Relaxed structures: P63/mmc Tm(0001) on Fm-3m TiC(100)

5 cells of Tm(0001) on 6 of TiC(100), with [1-100] along [011]; the film is strained by +3.5% and −0.4% in the plane and −1.1% along its normal. The learned potential PET-MAD placed the film on the substrate, for up to three pairs of terminations. DFT then relaxed up to 6 Å on each side of the interface, with the rest of the substrate held and the rest of the film rigid, and the same atoms of each slab alone.

The interface (C36Ti36Tm25), relaxed in r2SCAN+rVV10:
97
Lattice="-6.1178 0 0 -3.0589 -9.1767 0 0 0 38.4" pbc="T T F"
C -6.119 -6.118 6.868
C -3.06 -6.118 6.868
C -6.119 -3.059 6.868
C -3.06 -3.059 6.868
C -3.06 0 6.868
C -0.001 0 6.868
Ti -7.649 -7.647 6.968
Ti -4.59 -7.647 6.968
Ti -4.59 -4.588 6.968
Ti -1.531 -4.588 6.968
Ti -4.59 -1.529 6.968
Ti -1.531 -1.529 6.968
C -7.649 -7.648 9.041
C -4.59 -7.648 9.041
C -4.59 -4.589 9.041
C -1.531 -4.589 9.041
C -4.59 -1.53 9.041
C -1.531 -1.53 9.041
Ti -6.119 -9.175 9.057
Ti -3.06 -9.175 9.057
Ti -6.119 -6.116 9.057
Ti -3.06 -6.116 9.057
Ti -6.119 -3.057 9.057
Ti -3.06 -3.057 9.057
Ti -7.648 -7.645 11.202
Ti -4.589 -7.645 11.202
C -6.118 -6.119 11.194
C -3.059 -6.119 11.194
Ti -4.589 -4.586 11.202
Ti -1.531 -4.586 11.202
C -6.118 -3.06 11.194
C -3.059 -3.06 11.194
Ti -4.589 -1.527 11.202
Ti -1.53 -1.527 11.202
C -3.059 -0.001 11.194
C 0 -0.001 11.194
Ti -6.122 -9.173 13.35
Ti -6.114 -6.121 13.35
Ti -3.063 -6.12 13.349
Ti -6.11 -3.058 13.344
Ti -3.068 -3.058 13.343
Ti -9.173 -9.173 13.35
C -7.647 -7.651 13.374
C -4.589 -7.641 13.374
C -4.59 -4.584 13.366
C -1.53 -4.589 13.379
C -4.588 -1.532 13.367
C -1.53 -1.526 13.379
Ti -4.588 -7.657 15.493
Ti -7.647 -7.636 15.494
C -6.125 -6.116 15.546
C -3.052 -6.113 15.548
Ti -4.59 -4.595 15.49
Ti -1.528 -4.584 15.465
C -6.131 -3.058 15.547
C -3.047 -3.058 15.548
Ti -4.591 -1.519 15.492
Ti -1.528 -1.532 15.468
C -3.053 -0.002 15.548
C -0.007 0 15.546
Ti -9.166 -9.171 17.591
Ti -6.106 -6.119 17.59
Ti -3.071 -6.109 17.587
Ti -6.091 -3.058 17.587
Ti -3.091 -3.058 17.576
Ti -3.07 -0.007 17.59
C -4.589 -4.583 17.724
C -4.587 -1.532 17.726
C -7.644 -7.657 17.806
C -4.586 -7.634 17.806
C -7.641 -4.593 17.976
C -1.523 -1.522 17.967
Tm -4.644 -8.402 20.112
Tm -7.706 -6.854 20.104
Tm -4.671 -4.811 20.078
Tm -1.591 -3.028 20.096
Tm -4.678 -1.271 20.079
Tm -8.718 -8.54 22.902
Tm -5.662 -6.674 22.898
Tm -2.601 -4.872 22.918
Tm -5.657 -3.018 22.889
Tm -2.6 -1.181 22.916
Tm -4.663 -8.524 25.604
Tm -7.721 -6.689 25.604
Tm -4.662 -4.854 25.604
Tm -1.604 -3.018 25.604
Tm -4.662 -1.183 25.604
Tm -8.693 -8.528 28.471
Tm -5.634 -6.692 28.471
Tm -2.575 -4.857 28.471
Tm -5.634 -3.022 28.471
Tm -2.575 -1.186 28.471
Tm -4.666 -8.539 31.223
Tm -7.725 -6.704 31.223
Tm -4.666 -4.869 31.223
Tm -1.607 -3.033 31.223
Tm -4.666 -1.198 31.223

The strained slab of P63/mmc Tm(0001) alone (Tm25), relaxed in r2SCAN+rVV10:
25
Lattice="-6.1178 0 0 -3.0589 -9.1767 0 0 0 25.6" pbc="T T F"
Tm -4.645 -8.487 7.391
Tm -7.704 -6.651 7.396
Tm -4.644 -4.817 7.39
Tm -1.586 -2.983 7.393
Tm -4.645 -1.146 7.395
Tm -8.668 -8.495 10.067
Tm -5.609 -6.66 10.066
Tm -2.55 -4.824 10.068
Tm -5.609 -2.989 10.066
Tm -2.55 -1.154 10.066
Tm -4.637 -8.495 12.811
Tm -7.696 -6.66 12.811
Tm -4.637 -4.824 12.811
Tm -1.578 -2.989 12.811
Tm -4.637 -1.154 12.811
Tm -8.667 -8.498 15.677
Tm -5.608 -6.663 15.677
Tm -2.549 -4.828 15.677
Tm -5.608 -2.992 15.677
Tm -2.549 -1.157 15.677
Tm -4.64 -8.51 18.429
Tm -7.699 -6.675 18.429
Tm -4.64 -4.839 18.429
Tm -1.581 -3.004 18.429
Tm -4.64 -1.169 18.429
